Relaxed point defects in Lu2O3 (C2/m)

Each is one defect in a periodic cell, named by the atoms that it adds and removes. Nearby atoms may have rearranged, and its site needn't be the most stable one. Unless it was free, the lattice is the bulk crystal's, which may come from another functional.

Mg in place of one Lu atom (Lu29MgO45, charge +1), loosely relaxed in r2SCAN:
75
Lattice="5.3652 1.6934 8.2721 1.5123 6.7735 -8.2759 -6.8775 8.4668 0.0038" pbc="T T T"
Lu -2.897 11.901 -7.125
Lu 0.802 8.466 -6.778
O -4.017 13.55 -5.937
O 0.537 6.787 -5.46
O 0.544 10.139 -5.463
O -2.124 8.381 -5.17
O -1.68 11.938 -5.234
Lu 2.628 6.784 -4.263
Lu -4.303 11.882 -4.256
Lu -1.131 6.769 -4.027
Lu -1.133 10.153 -4.05
Lu -1.235 13.586 -3.932
O 3.371 8.445 -3.065
O -3.47 10.19 -3.139
O -3.381 13.541 -3.137
O 0.917 3.358 -2.86
O 0.941 6.752 -2.865
O 0.894 10.136 -2.851
O -1.344 5.067 -2.374
O -1.325 8.476 -2.348
O -1.351 11.821 -2.327
O -1.323 15.249 -2.291
Lu 0.705 11.834 -1.55
Lu 0.715 5.07 -1.545
Lu 0.725 8.422 -1.513
Lu -6.164 10.146 -1.516
Lu -2.345 6.804 -1.09
Lu 4.439 8.46 -1.124
Lu -2.445 10.156 -1.15
Lu -2.403 13.535 -1.076
O 2.448 5.024 -0.273
O -4.401 6.807 -0.26
O -4.437 10.14 -0.253
O 2.455 11.927 -0.302
O -0.02 6.66 -0.128
O 2.394 8.457 -0.136
O -0.05 3.414 0.004
O 6.834 8.462 -0.03
O -0.036 13.563 -0.049
O 0.102 10.193 0.052
O -2.425 5.094 0.261
O 4.399 6.76 0.293
O -2.361 8.505 0.318
O 4.398 10.181 0.269
O -2.432 11.822 0.281
Lu 2.388 10.274 1.049
Lu 2.377 6.676 1.125
Lu 2.435 3.354 1.164
Lu -4.38 8.467 1.166
Mg -0.796 8.8 1.391
Lu -0.712 5.111 1.512
Lu 6.177 6.805 1.486
Lu -0.714 11.889 1.546
O 1.33 1.675 2.339
O 0.828 7.969 2.342
O 1.358 11.968 2.33
O 1.312 5.002 2.352
O -0.48 7.187 2.625
O -0.857 10.178 2.824
O -0.958 13.599 2.825
O 3.485 3.362 3.115
O 3.341 6.793 3.143
O -3.426 8.475 3.165
Lu 1.092 3.343 4.033
Lu 1.1 10.197 4.065
Lu 4.243 5.066 4.24
Lu 1.231 6.705 4.176
Lu -2.567 10.162 4.242
O 1.928 4.984 5.2
O 1.887 8.481 5.185
O -0.651 6.734 5.338
O -0.58 10.157 5.457
O 4.043 3.366 5.949
Lu -0.758 8.436 6.727
Lu 2.985 5.085 7.143

One O vacancy (Lu30O44, charge +2), relaxed in HSE06:
74
Lattice="5.3652 1.6934 8.2721 1.5123 6.7735 -8.2759 -6.8775 8.4668 0.0038" pbc="T T T"
O -5.334 15.19 -8.135
Lu -2.905 11.877 -7.133
Lu 0.621 8.4 -6.516
O -4.035 13.509 -5.932
O -1.552 8.494 -5.374
O 0.633 10.233 -5.45
O 0.68 6.692 -5.067
O -1.901 11.917 -5.147
Lu 2.797 6.754 -4.342
Lu -4.279 11.819 -4.218
Lu -1.327 6.757 -4.121
Lu -1.105 10.198 -4.055
Lu -0.978 13.558 -4.089
O -3.315 10.106 -3.184
O 2.804 8.37 -2.894
O 0.865 10.347 -2.876
O -4.037 13.611 -2.887
O 0.878 3.174 -2.84
O -1.136 5.176 -2.432
O -1.131 8.356 -2.449
O -1.39 11.994 -2.359
O -1.44 15.245 -2.398
Lu 0.86 4.904 -1.576
Lu 0.85 8.639 -1.584
Lu 0.693 11.956 -1.511
Lu 0.58 1.625 -1.392
Lu -2.335 6.782 -1.166
Lu 4.341 8.448 -1.175
Lu -2.415 10.181 -1.148
Lu -2.494 13.559 -1.143
O -4.408 6.769 -0.312
O -4.432 10.153 -0.304
O 2.461 11.868 -0.282
O 2.446 5.048 -0.172
O 2.428 8.512 -0.172
O 0.018 3.439 -0.08
O 0.113 6.801 -0.136
O 0.012 10.169 -0.096
O -0.005 13.569 0.037
O -2.406 5.097 0.221
O -2.404 8.473 0.229
O 4.506 10.156 0.201
O 4.447 6.791 0.252
O -2.433 11.84 0.263
Lu 2.424 6.766 1.129
Lu -4.462 8.454 1.068
Lu 2.432 3.343 1.173
Lu 2.494 10.208 1.155
Lu -0.608 8.474 1.421
Lu -0.65 5.075 1.456
Lu -0.687 11.856 1.503
Lu 6.112 6.764 1.63
O 1.267 1.679 2.335
O 1.363 11.826 2.347
O 1.343 5.081 2.361
O 1.398 8.531 2.387
O -0.873 6.807 2.764
O -0.91 10.127 2.798
O -0.919 13.484 2.858
O 3.5 6.713 3.037
O 3.405 3.307 3.165
O -3.493 8.464 3.159
Lu 1.087 3.41 4.032
Lu 1.116 6.773 4.014
Lu 1.033 10.163 4.06
Lu 4.232 5.037 4.24
Lu -2.514 10.145 4.218
O 1.976 5.117 5.145
O 1.983 8.49 5.103
O -0.567 6.852 5.424
O -0.597 10.136 5.478
O 3.938 3.252 5.898
Lu -0.866 8.469 6.836
Lu 2.954 5.084 7.132

One O vacancy (Lu30O44, charge +1, atomic moments summing to 0.4 μB), relaxed in HSE06:
74
Lattice="5.3652 1.6934 8.2721 1.5123 6.7735 -8.2759 -6.8775 8.4668 0.0038" pbc="T T T"
O -5.345 15.199 -8.183
Lu -2.923 11.866 -7.138
Lu 0.64 8.435 -6.567
O -4.043 13.514 -5.944
O 0.616 10.247 -5.451
O -1.592 8.475 -5.332
O 0.658 6.704 -5.214
O -1.953 11.902 -5.12
Lu 2.705 6.753 -4.291
Lu -4.255 11.811 -4.237
Lu -1.228 6.757 -4.054
Lu -1.017 13.553 -4.078
Lu -1.108 10.188 -4.045
O -3.345 10.107 -3.172
O 0.89 3.232 -2.853
O 2.976 8.429 -2.938
O 0.883 10.274 -2.879
O -3.872 13.55 -2.932
O -1.214 5.106 -2.368
O -1.207 8.424 -2.376
O -1.361 11.949 -2.35
O -1.402 15.235 -2.377
Lu 0.881 8.515 -1.655
Lu 0.869 4.995 -1.633
Lu 0.711 11.899 -1.522
Lu 0.62 1.652 -1.426
Lu 4.381 8.45 -1.168
Lu -2.356 6.78 -1.142
Lu -2.394 10.152 -1.144
Lu -2.474 13.541 -1.146
O -4.413 6.769 -0.301
O -4.425 10.147 -0.295
O 2.465 11.859 -0.278
O 2.438 5.06 -0.203
O 2.428 8.49 -0.201
O 0.01 3.42 -0.058
O 0.069 6.791 -0.066
O -0.002 10.167 -0.068
O 0.013 13.55 0.026
O 4.444 6.776 0.248
O 4.484 10.151 0.204
O -2.426 5.092 0.254
O -2.43 8.465 0.271
O -2.442 11.84 0.264
Lu 2.42 3.35 1.149
Lu 2.438 6.766 1.138
Lu -4.481 8.455 1.1
Lu 2.484 10.186 1.148
Lu -0.638 5.092 1.439
Lu -0.612 8.464 1.418
Lu -0.693 11.834 1.499
Lu 6.121 6.754 1.597
O 1.266 1.69 2.329
O 1.359 11.805 2.34
O 1.358 5.095 2.352
O 1.39 8.513 2.374
O -0.901 6.801 2.784
O -0.925 10.12 2.809
O -0.925 13.482 2.842
O 3.507 6.741 3.069
O 3.407 3.317 3.151
O -3.537 8.463 3.193
Lu 1.099 3.412 4.017
Lu 1.125 6.776 4.02
Lu 1.054 10.151 4.052
Lu 4.237 5.039 4.237
Lu -2.546 10.14 4.221
O 1.957 5.105 5.146
O 1.995 8.484 5.107
O -0.565 6.823 5.427
O -0.587 10.137 5.464
O 3.971 3.282 5.902
Lu -0.849 8.463 6.812
Lu 2.969 5.092 7.132

One O vacancy (Lu30O44), relaxed in HSE06:
74
Lattice="5.3652 1.6934 8.2721 1.5123 6.7735 -8.2759 -6.8775 8.4668 0.0038" pbc="T T T"
O 1.507 6.77 -8.259
Lu -2.941 11.854 -7.14
Lu 0.782 8.461 -6.725
O -4.041 13.544 -5.95
O 0.592 6.774 -5.368
O 0.581 10.165 -5.436
O -1.919 8.478 -5.169
O -1.919 11.853 -5.154
Lu 2.636 6.772 -4.237
Lu -4.236 11.852 -4.25
Lu -1.179 6.772 -4.053
Lu -1.119 10.159 -4.028
Lu -1.12 13.545 -4.031
O 3.435 8.467 -3.132
O -3.433 10.154 -3.125
O -3.443 13.545 -3.125
O 0.942 3.379 -2.839
O 0.943 10.163 -2.842
O -1.306 5.086 -2.331
O -1.303 8.454 -2.336
O -1.325 11.853 -2.329
O -1.329 15.239 -2.325
Lu 0.746 5.088 -1.564
Lu 0.745 8.457 -1.562
Lu -6.16 10.161 -1.517
Lu 0.722 11.853 -1.531
Lu -2.409 6.772 -1.142
Lu 4.453 8.464 -1.141
Lu -2.416 10.158 -1.137
Lu -2.423 13.549 -1.139
O 2.444 5.07 -0.275
O -4.425 6.775 -0.268
O 2.443 8.474 -0.275
O -4.426 10.153 -0.265
O 2.451 11.856 -0.273
O -0.005 3.375 0.005
O 0.015 6.771 -0.02
O -0.001 10.163 -0.001
O 0 13.55 0.004
O -2.443 5.081 0.261
O 4.429 6.772 0.267
O -2.441 8.463 0.263
O 4.432 10.157 0.266
O -2.446 11.853 0.262
Lu 2.421 3.382 1.133
Lu 2.412 6.769 1.119
Lu -4.454 8.463 1.145
Lu 2.416 10.163 1.128
Lu -0.715 5.075 1.519
Lu 6.147 6.777 1.548
Lu -0.716 8.468 1.524
Lu -0.727 11.854 1.532
O 1.326 1.694 2.323
O 1.33 5.077 2.321
O 1.332 8.466 2.322
O 1.325 11.855 2.323
O -0.929 6.768 2.833
O -0.931 10.157 2.84
O -0.932 13.542 2.844
O 3.451 3.385 3.116
O 3.445 6.761 3.101
O -3.424 8.465 3.124
Lu 1.13 3.387 4.021
Lu 1.12 6.769 4.018
Lu 1.118 10.164 4.023
Lu 4.245 5.079 4.245
Lu -2.635 10.158 4.25
O 1.93 5.083 5.146
O 1.929 8.466 5.138
O -0.576 6.776 5.434
O -0.577 10.16 5.44
O 4.037 3.384 5.947
Lu -0.792 8.466 6.751
Lu 2.951 5.078 7.136

One interstitial He atom (HeLu24O36), relaxed in r2SCAN with the lattice free:
61
Lattice="-6.8767 5.0864 0.0054 -8.3905 8.4775 8.296 -6.8767 18.65 0.0058" pbc="T T T"
O -6.819 5.09 0.01
O -6.827 15.256 0.008
O -2.424 5.106 0.248
O -9.295 13.568 0.259
O -9.294 16.951 0.266
O -9.3 20.325 0.259
Lu -4.453 5.1 1.115
Lu -4.421 8.481 1.132
Lu -11.302 16.951 1.139
Lu -11.331 20.331 1.125
Lu -7.563 6.778 1.521
Lu -7.558 10.18 1.509
Lu -7.579 13.561 1.533
Lu -7.574 16.954 1.539
He -3.013 3.391 1.705
O -5.525 6.795 2.312
O -5.522 10.171 2.316
O -12.406 18.639 2.32
O -12.406 22.041 2.323
O -7.802 8.481 2.831
O -7.797 11.86 2.83
O -7.79 15.256 2.838
O -14.669 23.744 2.842
O -10.278 13.567 3.124
O -10.283 16.953 3.132
O -10.332 10.197 3.174
O -10.328 20.32 3.177
Lu -5.741 8.48 4.023
Lu -12.611 16.953 4.031
Lu -12.596 20.343 4.033
Lu -12.594 23.739 4.035
Lu -9.493 11.874 4.248
Lu -9.498 8.479 4.274
Lu -9.488 15.258 4.25
Lu -16.363 23.731 4.259
O -11.817 15.257 5.15
O -11.822 11.881 5.16
O -11.834 18.64 5.17
O -11.815 22.04 5.162
O -7.44 8.479 5.436
O -14.31 16.952 5.439
O -14.308 20.349 5.443
O -14.304 23.735 5.448
O -9.697 10.167 5.968
O -9.691 13.566 5.956
O -16.572 22.045 5.966
O -16.572 25.432 5.977
Lu -14.521 15.263 6.747
Lu -14.512 18.651 6.739
Lu -14.522 22.039 6.75
Lu -14.515 25.429 6.749
Lu -10.79 11.869 7.141
Lu -10.792 15.263 7.142
Lu -17.674 23.737 7.15
Lu -17.677 27.122 7.157
O -12.797 11.866 8.009
O -12.8 15.272 8.014
O -12.8 18.651 8.023
O -19.678 27.116 8.026
O -15.254 16.956 8.279
O -15.24 20.344 8.287

One interstitial O atom (Lu24O37), relaxed in r2SCAN with the lattice free:
61
Lattice="-6.9001 5.1647 -0.0077 -8.4444 8.5528 8.2715 -6.9633 18.8522 -0.0749" pbc="T T T"
O -6.954 11.905 -0.038
O -6.471 14.918 0.023
O -9.448 17.224 0.142
O -9.35 13.765 0.194
O -9.434 20.621 0.171
O -2.514 5.151 0.256
Lu -4.549 5.169 1.103
Lu -4.459 8.58 1.094
Lu -11.406 17.155 1.081
Lu -11.407 20.592 1.063
Lu -7.61 6.909 1.474
Lu -7.639 10.278 1.465
Lu -7.641 13.609 1.486
Lu -7.948 17.186 1.677
O -12.671 22.309 2.246
O -5.571 6.918 2.273
O -5.578 10.305 2.308
O -12.493 18.741 2.331
O -7.859 8.602 2.802
O -7.923 11.939 2.802
O -7.852 15.331 2.754
O -14.81 24.173 2.801
O -10.055 17.148 2.921
O -10.469 10.278 3.132
O -10.371 13.715 3.087
O -10.491 20.623 3.084
Lu -12.742 20.548 3.919
Lu -12.796 24.032 3.934
Lu -5.777 8.597 3.989
Lu -12.79 17.14 4.003
Lu -9.513 8.621 4.194
Lu -9.625 11.999 4.216
Lu -9.569 15.416 4.196
Lu -16.523 24.064 4.203
O -11.875 18.825 5.047
O -11.931 12.046 5.11
O -11.833 15.482 5.065
O -12.31 22.3 5.21
O -14.456 20.44 5.321
O -7.479 8.657 5.403
O -14.443 17.159 5.395
O -14.513 24.117 5.376
O -16.772 25.872 5.791
O -9.824 10.29 5.898
O -9.831 13.678 5.932
O -16.595 22.303 5.877
Lu -14.417 22.262 6.453
Lu -14.724 25.839 6.644
Lu -14.663 15.482 6.732
Lu -14.692 18.852 6.723
Lu -17.859 27.458 7.042
Lu -10.943 12.016 7.112
Lu -10.853 15.427 7.102
Lu -17.859 24.021 7.06
O -12.888 15.444 7.949
O -12.952 11.996 8.003
O -12.931 18.827 7.959
O -19.818 27.389 7.981
O -15.895 24.53 8.107
O -15.348 13.856 8.236
O -15.373 17.157 8.235
